Relaxed structures from a DFT study of an adlayer of atomic Cl on Al-terminated Al3Ti(110)

They can include metastable forms and reference structures, such as a clean host or a free molecule. Learned potentials proposed many of the starting structures, and made any amorphous part.

A slab (Al66ClTi18), relaxed in rev-vdW-DF2 with the first 48 atoms held:
85
Lattice="10.842 0 0 -2.7105 12.9145 0 0 0 25" pbc="T T F"
Al 1.355 2.152 6
Al 4.066 2.152 6
Al 6.776 2.152 6
Al 9.487 2.152 6
Al -1.355 6.457 6
Al 1.355 6.457 6
Al 4.066 6.457 6
Al 6.776 6.457 6
Al -1.355 10.762 6
Al 1.355 10.762 6
Al 4.066 10.762 6
Al 6.776 10.762 6
Al 0 0 7.355
Ti 2.711 0 7.355
Al 5.421 0 7.355
Ti 8.132 0 7.355
Ti 0 4.305 7.355
Al 2.71 4.305 7.355
Ti 5.421 4.305 7.355
Al 8.132 4.305 7.355
Al 0 8.61 7.355
Ti 2.711 8.61 7.355
Al 5.421 8.61 7.355
Ti 8.131 8.61 7.355
Al 1.355 2.152 8.71
Al 4.066 2.152 8.71
Al 6.776 2.152 8.71
Al 9.487 2.152 8.71
Al -1.355 6.457 8.71
Al 1.355 6.457 8.71
Al 4.066 6.457 8.71
Al 6.776 6.457 8.71
Al -1.355 10.762 8.71
Al 1.355 10.762 8.71
Al 4.066 10.762 8.71
Al 6.776 10.762 8.71
Ti 0 0 10.066
Al 2.711 0 10.066
Ti 5.421 0 10.066
Al 8.132 0 10.066
Al 0 4.305 10.066
Ti 2.71 4.305 10.066
Al 5.421 4.305 10.066
Ti 8.132 4.305 10.066
Ti 0 8.61 10.066
Al 2.711 8.61 10.066
Ti 5.421 8.61 10.066
Al 8.131 8.61 10.066
Al 1.355 2.152 11.406
Al 4.065 2.151 11.407
Al 6.779 2.154 11.411
Al 9.484 2.154 11.411
Al -1.356 6.457 11.406
Al 1.357 6.457 11.407
Al 4.064 6.456 11.406
Al 6.777 6.456 11.407
Al -1.35 10.753 11.401
Al 1.349 10.753 11.401
Al 4.061 10.762 11.412
Al 6.78 10.762 11.413
Ti 2.71 0.015 12.746
Ti 8.131 0.002 12.779
Ti -0.001 4.317 12.789
Ti 5.42 4.305 12.783
Ti 2.718 8.603 12.767
Ti 8.125 8.602 12.767
Al 0 8.63 12.905
Al 0.006 0 12.988
Al 5.414 0.001 12.985
Al 2.709 4.308 12.968
Al 8.131 4.306 12.967
Al 5.421 8.6 12.959
Al 1.357 2.155 14.062
Al 4.061 2.154 14.062
Al 6.779 2.153 14.065
Al 9.485 2.154 14.067
Al -1.358 6.474 14.06
Al 1.356 6.474 14.061
Al 4.065 6.461 14.059
Al 6.777 6.461 14.06
Al -1.406 10.73 14.103
Al 1.405 10.73 14.102
Al 4.08 10.75 14.061
Al 6.761 10.75 14.062
Cl 0.001 10.751 16.041

A slab (Al66ClTi18), relaxed in rev-vdW-DF2 with the first 48 atoms held:
85
Lattice="10.842 0 0 -2.7105 12.9145 0 0 0 25" pbc="T T F"
Al 1.355 2.152 6
Al 4.066 2.152 6
Al 6.776 2.152 6
Al 9.487 2.152 6
Al -1.355 6.457 6
Al 1.355 6.457 6
Al 4.066 6.457 6
Al 6.776 6.457 6
Al -1.355 10.762 6
Al 1.355 10.762 6
Al 4.066 10.762 6
Al 6.776 10.762 6
Al 0 0 7.355
Ti 2.711 0 7.355
Al 5.421 0 7.355
Ti 8.132 0 7.355
Ti 0 4.305 7.355
Al 2.71 4.305 7.355
Ti 5.421 4.305 7.355
Al 8.132 4.305 7.355
Al 0 8.61 7.355
Ti 2.711 8.61 7.355
Al 5.421 8.61 7.355
Ti 8.131 8.61 7.355
Al 1.355 2.152 8.71
Al 4.066 2.152 8.71
Al 6.776 2.152 8.71
Al 9.487 2.152 8.71
Al -1.355 6.457 8.71
Al 1.355 6.457 8.71
Al 4.066 6.457 8.71
Al 6.776 6.457 8.71
Al -1.355 10.762 8.71
Al 1.355 10.762 8.71
Al 4.066 10.762 8.71
Al 6.776 10.762 8.71
Ti 0 0 10.066
Al 2.711 0 10.066
Ti 5.421 0 10.066
Al 8.132 0 10.066
Al 0 4.305 10.066
Ti 2.71 4.305 10.066
Al 5.421 4.305 10.066
Ti 8.132 4.305 10.066
Ti 0 8.61 10.066
Al 2.711 8.61 10.066
Ti 5.421 8.61 10.066
Al 8.131 8.61 10.066
Al 1.359 2.151 11.41
Al 4.068 2.151 11.41
Al 6.782 2.155 11.409
Al 9.49 2.15 11.408
Al 1.352 6.459 11.409
Al 4.06 6.454 11.409
Al 6.774 6.458 11.41
Al 9.483 6.459 11.41
Al -1.355 10.762 11.448
Al 1.359 10.761 11.377
Al 4.066 10.762 11.408
Al 6.773 10.763 11.377
Ti 8.134 0 12.771
Ti 0 4.304 12.788
Ti 5.421 4.305 12.785
Ti 2.707 8.61 12.771
Ti 8.115 8.615 12.765
Ti 0.016 12.909 12.765
Al 5.431 0.015 12.958
Al 2.71 4.301 12.971
Al 8.132 4.309 12.971
Al -0.015 8.646 12.978
Al 5.411 8.595 12.958
Al -2.696 12.878 12.977
Al 6.751 10.745 14.016
Al 1.381 10.779 14.016
Al 1.363 2.131 14.066
Al 4.065 2.145 14.065
Al 9.49 2.149 14.062
Al 6.781 2.151 14.066
Al 1.351 6.46 14.062
Al 4.061 6.458 14.066
Al 6.777 6.464 14.065
Al 9.479 6.478 14.066
Al 4.066 10.762 14.056
Al -1.355 10.762 14.286
Cl -1.361 10.764 16.473

A slab (Al66Cl4Ti18), relaxed in rev-vdW-DF2 with the first 48 atoms held:
88
Lattice="10.842 0 0 -2.7105 12.9145 0 0 0 25" pbc="T T F"
Al 1.355 2.152 6
Al 4.066 2.152 6
Al 6.776 2.152 6
Al 9.487 2.152 6
Al -1.355 6.457 6
Al 1.355 6.457 6
Al 4.066 6.457 6
Al 6.776 6.457 6
Al -1.355 10.762 6
Al 1.355 10.762 6
Al 4.066 10.762 6
Al 6.776 10.762 6
Al 0 0 7.355
Ti 2.711 0 7.355
Al 5.421 0 7.355
Ti 8.132 0 7.355
Ti 0 4.305 7.355
Al 2.71 4.305 7.355
Ti 5.421 4.305 7.355
Al 8.132 4.305 7.355
Al 0 8.61 7.355
Ti 2.711 8.61 7.355
Al 5.421 8.61 7.355
Ti 8.131 8.61 7.355
Al 1.355 2.152 8.71
Al 4.066 2.152 8.71
Al 6.776 2.152 8.71
Al 9.487 2.152 8.71
Al -1.355 6.457 8.71
Al 1.355 6.457 8.71
Al 4.066 6.457 8.71
Al 6.776 6.457 8.71
Al -1.355 10.762 8.71
Al 1.355 10.762 8.71
Al 4.066 10.762 8.71
Al 6.776 10.762 8.71
Ti 0 0 10.066
Al 2.711 0 10.066
Ti 5.421 0 10.066
Al 8.132 0 10.066
Al 0 4.305 10.066
Ti 2.71 4.305 10.066
Al 5.421 4.305 10.066
Ti 8.132 4.305 10.066
Ti 0 8.61 10.066
Al 2.711 8.61 10.066
Ti 5.421 8.61 10.066
Al 8.131 8.61 10.066
Al 1.348 2.145 11.401
Al 9.494 2.144 11.402
Al 4.06 2.152 11.411
Al 6.783 2.151 11.411
Al 1.362 6.456 11.41
Al 4.074 6.464 11.399
Al 6.768 6.464 11.4
Al 9.48 6.457 11.409
Al -1.354 10.757 11.399
Al 1.353 10.754 11.4
Al 4.067 10.752 11.399
Al 6.774 10.755 11.398
Ti 2.718 0.009 12.734
Ti 2.704 8.606 12.74
Ti 8.137 8.62 12.744
Ti 5.413 12.913 12.734
Ti 0 4.332 12.757
Ti 5.422 4.295 12.755
Al 0 0.024 12.949
Al -0.001 8.638 12.902
Al 5.42 8.607 12.87
Al 2.71 4.312 13.016
Al 8.132 4.312 13.02
Al 2.711 12.904 13.01
Al 1.407 2.13 14.107
Al 4.077 2.14 14.069
Al 6.766 2.139 14.069
Al 9.433 2.127 14.109
Al -1.341 6.498 14.065
Al 1.339 6.497 14.065
Al 4.007 6.518 14.091
Al 6.837 6.522 14.093
Al -1.383 10.737 14.101
Al 1.384 10.723 14.101
Al 4.034 10.712 14.099
Al 6.805 10.727 14.099
Cl 0.001 2.146 16.038
Cl 5.421 6.436 16.005
Cl 5.422 10.724 16.039
Cl 0.001 10.759 16.046

A slab (Al66Cl4Ti18), relaxed in rev-vdW-DF2 with the first 48 atoms held:
88
Lattice="10.842 0 0 -2.7105 12.9145 0 0 0 25" pbc="T T F"
Al 1.355 2.152 6
Al 4.066 2.152 6
Al 6.776 2.152 6
Al 9.487 2.152 6
Al -1.355 6.457 6
Al 1.355 6.457 6
Al 4.066 6.457 6
Al 6.776 6.457 6
Al -1.355 10.762 6
Al 1.355 10.762 6
Al 4.066 10.762 6
Al 6.776 10.762 6
Al 0 0 7.355
Ti 2.711 0 7.355
Al 5.421 0 7.355
Ti 8.132 0 7.355
Ti 0 4.305 7.355
Al 2.71 4.305 7.355
Ti 5.421 4.305 7.355
Al 8.132 4.305 7.355
Al 0 8.61 7.355
Ti 2.711 8.61 7.355
Al 5.421 8.61 7.355
Ti 8.131 8.61 7.355
Al 1.355 2.152 8.71
Al 4.066 2.152 8.71
Al 6.776 2.152 8.71
Al 9.487 2.152 8.71
Al -1.355 6.457 8.71
Al 1.355 6.457 8.71
Al 4.066 6.457 8.71
Al 6.776 6.457 8.71
Al -1.355 10.762 8.71
Al 1.355 10.762 8.71
Al 4.066 10.762 8.71
Al 6.776 10.762 8.71
Ti 0 0 10.066
Al 2.711 0 10.066
Ti 5.421 0 10.066
Al 8.132 0 10.066
Al 0 4.305 10.066
Ti 2.71 4.305 10.066
Al 5.421 4.305 10.066
Ti 8.132 4.305 10.066
Ti 0 8.61 10.066
Al 2.711 8.61 10.066
Ti 5.421 8.61 10.066
Al 8.131 8.61 10.066
Al 1.358 2.162 11.399
Al 4.063 2.163 11.399
Al 6.779 2.162 11.399
Al 9.484 2.163 11.399
Al -1.355 6.457 11.4
Al 1.355 6.457 11.401
Al 4.066 6.457 11.4
Al 6.776 6.457 11.401
Al -1.353 10.752 11.398
Al 1.352 10.753 11.399
Al 4.068 10.752 11.399
Al 6.773 10.753 11.399
Ti 2.711 0 12.755
Ti 8.132 0 12.754
Ti 0.001 4.329 12.758
Ti 5.422 4.329 12.758
Ti 2.71 8.586 12.758
Ti 8.131 8.586 12.758
Al 2.711 4.299 12.905
Al 8.132 4.299 12.905
Al -0.001 8.615 12.905
Al 5.42 8.615 12.905
Al 0 0 13.054
Al 5.421 0 13.054
Al 1.322 2.215 14.092
Al 4.1 2.214 14.092
Al 6.743 2.215 14.092
Al 9.521 2.214 14.093
Al -1.355 6.457 14.054
Al 1.355 6.457 14.057
Al 4.066 6.457 14.054
Al 6.776 6.457 14.056
Al -1.39 10.7 14.092
Al 1.388 10.7 14.092
Al 4.031 10.7 14.092
Al 6.809 10.7 14.092
Cl 2.711 2.079 16.027
Cl 8.132 2.08 16.027
Cl 0 10.84 16.026
Cl 5.421 10.843 16.026

A slab (Al66Cl4Ti18), relaxed in rev-vdW-DF2 with the first 48 atoms held:
88
Lattice="10.842 0 0 -2.7105 12.9145 0 0 0 25" pbc="T T F"
Al 1.355 2.152 6
Al 4.066 2.152 6
Al 6.776 2.152 6
Al 9.487 2.152 6
Al -1.355 6.457 6
Al 1.355 6.457 6
Al 4.066 6.457 6
Al 6.776 6.457 6
Al -1.355 10.762 6
Al 1.355 10.762 6
Al 4.066 10.762 6
Al 6.776 10.762 6
Al 0 0 7.355
Ti 2.711 0 7.355
Al 5.421 0 7.355
Ti 8.132 0 7.355
Ti 0 4.305 7.355
Al 2.71 4.305 7.355
Ti 5.421 4.305 7.355
Al 8.132 4.305 7.355
Al 0 8.61 7.355
Ti 2.711 8.61 7.355
Al 5.421 8.61 7.355
Ti 8.131 8.61 7.355
Al 1.355 2.152 8.71
Al 4.066 2.152 8.71
Al 6.776 2.152 8.71
Al 9.487 2.152 8.71
Al -1.355 6.457 8.71
Al 1.355 6.457 8.71
Al 4.066 6.457 8.71
Al 6.776 6.457 8.71
Al -1.355 10.762 8.71
Al 1.355 10.762 8.71
Al 4.066 10.762 8.71
Al 6.776 10.762 8.71
Ti 0 0 10.066
Al 2.711 0 10.066
Ti 5.421 0 10.066
Al 8.132 0 10.066
Al 0 4.305 10.066
Ti 2.71 4.305 10.066
Al 5.421 4.305 10.066
Ti 8.132 4.305 10.066
Ti 0 8.61 10.066
Al 2.711 8.61 10.066
Ti 5.421 8.61 10.066
Al 8.131 8.61 10.066
Al 1.356 2.159 11.401
Al 4.064 2.16 11.401
Al 6.779 2.161 11.398
Al 9.485 2.162 11.398
Al 9.48 6.449 11.398
Al 1.348 6.456 11.408
Al 4.072 6.458 11.406
Al 6.782 6.452 11.398
Al -1.358 10.757 11.413
Al 1.36 10.76 11.416
Al 4.072 10.756 11.401
Al 6.766 10.754 11.394
Ti 8.132 0.011 12.747
Ti 0.006 4.308 12.738
Ti 5.415 4.321 12.742
Ti 8.138 8.608 12.736
Ti 2.7 8.588 12.772
Ti 0 12.9 12.752
Al 2.71 4.284 12.902
Al 8.132 4.315 12.862
Al 5.426 8.624 12.928
Al 10.838 0.004 13.036
Al -0.008 8.594 12.991
Al 2.714 12.913 13.036
Al 1.324 2.206 14.097
Al 4.1 2.204 14.097
Al 6.74 2.22 14.094
Al 9.521 2.22 14.095
Al -1.302 6.408 14.095
Al 1.366 6.426 14.058
Al 4.05 6.434 14.059
Al 6.724 6.419 14.098
Al -1.338 10.747 14.071
Al 1.336 10.743 14.073
Al 4.003 10.714 14.098
Al 6.834 10.722 14.089
Cl 2.711 2.126 16.037
Cl 8.131 2.18 16.027
Cl 8.133 6.411 16.019
Cl 5.425 10.851 16.006

A slab (Al66Cl4Ti18), relaxed in rev-vdW-DF2 with the first 48 atoms held:
88
Lattice="10.842 0 0 -2.7105 12.9145 0 0 0 25" pbc="T T F"
Al 1.355 2.152 6
Al 4.066 2.152 6
Al 6.776 2.152 6
Al 9.487 2.152 6
Al -1.355 6.457 6
Al 1.355 6.457 6
Al 4.066 6.457 6
Al 6.776 6.457 6
Al -1.355 10.762 6
Al 1.355 10.762 6
Al 4.066 10.762 6
Al 6.776 10.762 6
Al 0 0 7.355
Ti 2.711 0 7.355
Al 5.421 0 7.355
Ti 8.132 0 7.355
Ti 0 4.305 7.355
Al 2.71 4.305 7.355
Ti 5.421 4.305 7.355
Al 8.132 4.305 7.355
Al 0 8.61 7.355
Ti 2.711 8.61 7.355
Al 5.421 8.61 7.355
Ti 8.131 8.61 7.355
Al 1.355 2.152 8.71
Al 4.066 2.152 8.71
Al 6.776 2.152 8.71
Al 9.487 2.152 8.71
Al -1.355 6.457 8.71
Al 1.355 6.457 8.71
Al 4.066 6.457 8.71
Al 6.776 6.457 8.71
Al -1.355 10.762 8.71
Al 1.355 10.762 8.71
Al 4.066 10.762 8.71
Al 6.776 10.762 8.71
Ti 0 0 10.066
Al 2.711 0 10.066
Ti 5.421 0 10.066
Al 8.132 0 10.066
Al 0 4.305 10.066
Ti 2.71 4.305 10.066
Al 5.421 4.305 10.066
Ti 8.132 4.305 10.066
Ti 0 8.61 10.066
Al 2.711 8.61 10.066
Ti 5.421 8.61 10.066
Al 8.131 8.61 10.066
Al 1.361 2.159 11.4
Al 4.057 2.162 11.395
Al 6.774 2.157 11.412
Al 9.491 2.153 11.416
Al 1.361 6.456 11.406
Al 4.071 6.462 11.397
Al 6.77 6.466 11.399
Al 9.481 6.459 11.407
Al -1.354 10.755 11.399
Al 1.354 10.753 11.398
Al 4.068 10.754 11.401
Al 6.773 10.754 11.4
Ti 5.43 4.306 12.736
Ti 2.704 8.593 12.743
Ti 8.136 8.606 12.739
Ti 0 12.911 12.745
Ti 8.13 0.006 12.753
Ti -0.008 4.325 12.772
Al 2.717 4.289 12.928
Al -0.002 8.629 12.895
Al 5.421 8.6 12.869
Al 0.003 0 13.033
Al 8.124 4.321 12.992
Al 2.706 12.912 13.037
Al 1.293 2.202 14.097
Al 4.125 2.194 14.091
Al 6.795 2.167 14.07
Al 9.467 2.169 14.072
Al -1.345 6.489 14.057
Al 1.342 6.481 14.06
Al 4.015 6.492 14.095
Al 6.828 6.507 14.097
Al -1.387 10.711 14.098
Al 1.386 10.708 14.097
Al 4.029 10.693 14.095
Al 6.811 10.696 14.093
Cl 2.715 2.058 16.006
Cl 5.419 6.488 16.02
Cl 0.002 10.766 16.038
Cl 5.42 10.758 16.027

A slab (Al66Cl6Ti18), relaxed in rev-vdW-DF2 with the first 48 atoms held:
90
Lattice="10.842 0 0 -2.7105 12.9145 0 0 0 25" pbc="T T F"
Al 1.355 2.152 6
Al 4.066 2.152 6
Al 6.776 2.152 6
Al 9.487 2.152 6
Al -1.355 6.457 6
Al 1.355 6.457 6
Al 4.066 6.457 6
Al 6.776 6.457 6
Al -1.355 10.762 6
Al 1.355 10.762 6
Al 4.066 10.762 6
Al 6.776 10.762 6
Al 0 0 7.355
Ti 2.711 0 7.355
Al 5.421 0 7.355
Ti 8.132 0 7.355
Ti 0 4.305 7.355
Al 2.71 4.305 7.355
Ti 5.421 4.305 7.355
Al 8.132 4.305 7.355
Al 0 8.61 7.355
Ti 2.711 8.61 7.355
Al 5.421 8.61 7.355
Ti 8.131 8.61 7.355
Al 1.355 2.152 8.71
Al 4.066 2.152 8.71
Al 6.776 2.152 8.71
Al 9.487 2.152 8.71
Al -1.355 6.457 8.71
Al 1.355 6.457 8.71
Al 4.066 6.457 8.71
Al 6.776 6.457 8.71
Al -1.355 10.762 8.71
Al 1.355 10.762 8.71
Al 4.066 10.762 8.71
Al 6.776 10.762 8.71
Ti 0 0 10.066
Al 2.711 0 10.066
Ti 5.421 0 10.066
Al 8.132 0 10.066
Al 0 4.305 10.066
Ti 2.71 4.305 10.066
Al 5.421 4.305 10.066
Ti 8.132 4.305 10.066
Ti 0 8.61 10.066
Al 2.711 8.61 10.066
Ti 5.421 8.61 10.066
Al 8.131 8.61 10.066
Al 1.356 2.162 11.4
Al 4.064 2.162 11.4
Al 6.777 2.162 11.399
Al 9.485 2.162 11.401
Al 1.356 6.451 11.395
Al 4.064 6.451 11.395
Al 6.777 6.45 11.395
Al 9.485 6.451 11.396
Al -1.353 10.751 11.399
Al 1.353 10.751 11.399
Al 4.068 10.751 11.398
Al 6.774 10.751 11.4
Ti 0 4.32 12.73
Ti 5.421 4.32 12.73
Ti 2.709 8.602 12.722
Ti 8.13 8.602 12.722
Ti 2.71 0.006 12.758
Ti 8.13 0.006 12.758
Al 2.71 4.313 12.864
Al 8.131 4.313 12.865
Al -0.002 8.621 12.945
Al 5.419 8.622 12.945
Al -0.001 0.008 13.069
Al 5.42 0.007 13.069
Al 1.316 2.237 14.088
Al 4.103 2.236 14.09
Al 6.738 2.236 14.088
Al 9.523 2.236 14.092
Al -1.326 6.414 14.095
Al 1.323 6.414 14.095
Al 4.095 6.414 14.095
Al 6.744 6.415 14.094
Al -1.392 10.717 14.102
Al 1.387 10.716 14.101
Al 4.029 10.717 14.1
Al 6.809 10.716 14.102
Cl 2.709 2.122 16.013
Cl 8.132 2.125 16.015
Cl 2.712 6.431 16.032
Cl 8.133 6.431 16.032
Cl -0.001 10.801 16.039
Cl 5.422 10.801 16.039

A slab (Al66Cl6Ti18), relaxed in rev-vdW-DF2 with the first 48 atoms held:
90
Lattice="10.842 0 0 -2.7105 12.9145 0 0 0 25" pbc="T T F"
Al 1.355 2.152 6
Al 4.066 2.152 6
Al 6.776 2.152 6
Al 9.487 2.152 6
Al -1.355 6.457 6
Al 1.355 6.457 6
Al 4.066 6.457 6
Al 6.776 6.457 6
Al -1.355 10.762 6
Al 1.355 10.762 6
Al 4.066 10.762 6
Al 6.776 10.762 6
Al 0 0 7.355
Ti 2.711 0 7.355
Al 5.421 0 7.355
Ti 8.132 0 7.355
Ti 0 4.305 7.355
Al 2.71 4.305 7.355
Ti 5.421 4.305 7.355
Al 8.132 4.305 7.355
Al 0 8.61 7.355
Ti 2.711 8.61 7.355
Al 5.421 8.61 7.355
Ti 8.131 8.61 7.355
Al 1.355 2.152 8.71
Al 4.066 2.152 8.71
Al 6.776 2.152 8.71
Al 9.487 2.152 8.71
Al -1.355 6.457 8.71
Al 1.355 6.457 8.71
Al 4.066 6.457 8.71
Al 6.776 6.457 8.71
Al -1.355 10.762 8.71
Al 1.355 10.762 8.71
Al 4.066 10.762 8.71
Al 6.776 10.762 8.71
Ti 0 0 10.066
Al 2.711 0 10.066
Ti 5.421 0 10.066
Al 8.132 0 10.066
Al 0 4.305 10.066
Ti 2.71 4.305 10.066
Al 5.421 4.305 10.066
Ti 8.132 4.305 10.066
Ti 0 8.61 10.066
Al 2.711 8.61 10.066
Ti 5.421 8.61 10.066
Al 8.131 8.61 10.066
Al 1.353 2.143 11.399
Al 4.068 2.143 11.399
Al 6.774 2.143 11.399
Al 9.489 2.143 11.399
Al 1.358 6.448 11.399
Al 4.064 6.448 11.399
Al 6.779 6.448 11.399
Al 9.485 6.448 11.399
Al -1.353 10.753 11.399
Al 1.353 10.753 11.399
Al 4.068 10.753 11.399
Al 6.775 10.753 11.399
Ti 2.711 0.011 12.731
Ti 8.132 0.011 12.731
Ti 0 4.316 12.731
Ti 5.421 4.316 12.731
Ti 2.711 8.621 12.731
Ti 8.132 8.62 12.731
Al 0 0.022 12.958
Al 5.421 0.022 12.957
Al 2.711 4.327 12.958
Al 8.132 4.327 12.958
Al 0 8.631 12.958
Al 5.421 8.632 12.958
Al 1.384 2.14 14.108
Al 4.037 2.141 14.11
Al 6.806 2.14 14.108
Al 9.458 2.141 14.11
Al -1.326 6.445 14.108
Al 1.326 6.445 14.11
Al 4.095 6.445 14.108
Al 6.748 6.446 14.11
Al 1.384 10.75 14.109
Al -1.384 10.751 14.11
Al 4.037 10.751 14.11
Al 6.805 10.75 14.109
Cl 0.003 2.154 16.053
Cl 5.425 2.153 16.053
Cl 2.714 6.461 16.052
Cl 8.135 6.458 16.053
Cl 0.004 10.764 16.053
Cl 5.424 10.761 16.054

A slab (Al66Cl6Ti18), relaxed in rev-vdW-DF2 with the first 48 atoms held:
90
Lattice="10.842 0 0 -2.7105 12.9145 0 0 0 25" pbc="T T F"
Al 1.355 2.152 6
Al 4.066 2.152 6
Al 6.776 2.152 6
Al 9.487 2.152 6
Al -1.355 6.457 6
Al 1.355 6.457 6
Al 4.066 6.457 6
Al 6.776 6.457 6
Al -1.355 10.762 6
Al 1.355 10.762 6
Al 4.066 10.762 6
Al 6.776 10.762 6
Al 0 0 7.355
Ti 2.711 0 7.355
Al 5.421 0 7.355
Ti 8.132 0 7.355
Ti 0 4.305 7.355
Al 2.71 4.305 7.355
Ti 5.421 4.305 7.355
Al 8.132 4.305 7.355
Al 0 8.61 7.355
Ti 2.711 8.61 7.355
Al 5.421 8.61 7.355
Ti 8.131 8.61 7.355
Al 1.355 2.152 8.71
Al 4.066 2.152 8.71
Al 6.776 2.152 8.71
Al 9.487 2.152 8.71
Al -1.355 6.457 8.71
Al 1.355 6.457 8.71
Al 4.066 6.457 8.71
Al 6.776 6.457 8.71
Al -1.355 10.762 8.71
Al 1.355 10.762 8.71
Al 4.066 10.762 8.71
Al 6.776 10.762 8.71
Ti 0 0 10.066
Al 2.711 0 10.066
Ti 5.421 0 10.066
Al 8.132 0 10.066
Al 0 4.305 10.066
Ti 2.71 4.305 10.066
Al 5.421 4.305 10.066
Ti 8.132 4.305 10.066
Ti 0 8.61 10.066
Al 2.711 8.61 10.066
Ti 5.421 8.61 10.066
Al 8.131 8.61 10.066
Al 1.363 2.165 11.401
Al 4.068 2.163 11.404
Al 6.783 2.161 11.399
Al 9.489 2.16 11.399
Al 1.345 6.458 11.373
Al 4.07 6.46 11.436
Al 6.787 6.451 11.368
Al 9.479 6.452 11.396
Al 6.766 10.746 11.397
Al -1.357 10.752 11.396
Al 1.35 10.753 11.402
Al 4.064 10.751 11.406
Ti 0.01 4.324 12.736
Ti 5.431 4.329 12.726
Ti 2.693 8.581 12.739
Ti 8.126 8.603 12.717
Ti 2.711 0.003 12.757
Ti 8.131 0.001 12.758
Al 2.725 4.321 12.916
Al 8.141 4.306 12.857
Al -0.019 8.631 12.918
Al 5.414 8.582 12.936
Al 0 0.006 13.067
Al 5.421 -0.001 13.069
Al 1.347 6.465 14.008
Al 1.322 2.22 14.09
Al 4.112 2.236 14.097
Al 6.74 2.232 14.089
Al 9.529 2.235 14.096
Al -1.305 6.42 14.092
Al 6.75 6.399 14.056
Al -1.393 10.713 14.099
Al 1.389 10.702 14.101
Al 4.02 10.681 14.104
Al 6.809 10.712 14.089
Al 4.047 6.44 14.279
Cl 2.707 2.071 16.007
Cl 8.136 2.121 16.01
Cl 8.13 6.445 15.987
Cl -0.009 10.819 16.027
Cl 5.428 10.822 16.014
Cl 4.117 6.491 16.458

A slab (Al66Cl6Ti18), relaxed in rev-vdW-DF2 with the first 48 atoms held:
90
Lattice="10.842 0 0 -2.7105 12.9145 0 0 0 25" pbc="T T F"
Al 1.355 2.152 6
Al 4.066 2.152 6
Al 6.776 2.152 6
Al 9.487 2.152 6
Al -1.355 6.457 6
Al 1.355 6.457 6
Al 4.066 6.457 6
Al 6.776 6.457 6
Al -1.355 10.762 6
Al 1.355 10.762 6
Al 4.066 10.762 6
Al 6.776 10.762 6
Al 0 0 7.355
Ti 2.711 0 7.355
Al 5.421 0 7.355
Ti 8.132 0 7.355
Ti 0 4.305 7.355
Al 2.71 4.305 7.355
Ti 5.421 4.305 7.355
Al 8.132 4.305 7.355
Al 0 8.61 7.355
Ti 2.711 8.61 7.355
Al 5.421 8.61 7.355
Ti 8.131 8.61 7.355
Al 1.355 2.152 8.71
Al 4.066 2.152 8.71
Al 6.776 2.152 8.71
Al 9.487 2.152 8.71
Al -1.355 6.457 8.71
Al 1.355 6.457 8.71
Al 4.066 6.457 8.71
Al 6.776 6.457 8.71
Al -1.355 10.762 8.71
Al 1.355 10.762 8.71
Al 4.066 10.762 8.71
Al 6.776 10.762 8.71
Ti 0 0 10.066
Al 2.711 0 10.066
Ti 5.421 0 10.066
Al 8.132 0 10.066
Al 0 4.305 10.066
Ti 2.71 4.305 10.066
Al 5.421 4.305 10.066
Ti 8.132 4.305 10.066
Ti 0 8.61 10.066
Al 2.711 8.61 10.066
Ti 5.421 8.61 10.066
Al 8.131 8.61 10.066
Al 1.35 2.145 11.396
Al 4.064 2.145 11.402
Al 6.769 2.142 11.398
Al 9.484 2.145 11.395
Al 4.067 6.449 11.401
Al 6.782 6.446 11.4
Al -1.353 6.451 11.399
Al 1.362 6.451 11.404
Al -1.367 10.77 11.373
Al 1.347 10.763 11.44
Al 4.077 10.763 11.374
Al 6.784 10.764 11.4
Ti 2.702 0.003 12.726
Ti 8.12 0.008 12.738
Ti -0.002 4.303 12.727
Ti 5.421 4.3 12.723
Ti 8.139 8.611 12.744
Ti 2.726 8.65 12.768
Al 10.833 0.012 12.859
Al 8.131 4.322 12.945
Al 2.695 12.91 12.916
Al 2.71 4.319 12.955
Al 5.437 8.607 13.035
Al 0.012 8.653 13.051
Al 4.081 10.799 14.015
Al -1.314 10.855 14.047
Al 1.384 2.108 14.097
Al 4.026 2.1 14.106
Al 6.8 2.129 14.095
Al 9.452 2.111 14.102
Al -1.322 6.427 14.103
Al 1.317 6.429 14.097
Al 4.113 6.41 14.092
Al 6.751 6.422 14.109
Al 6.717 10.843 14.083
Al 1.369 10.822 14.285
Cl -0.008 2.105 16.029
Cl 5.424 2.15 16.029
Cl 8.137 6.466 16.044
Cl 2.718 6.594 16.003
Cl 8.132 10.661 15.955
Cl 1.429 10.77 16.466
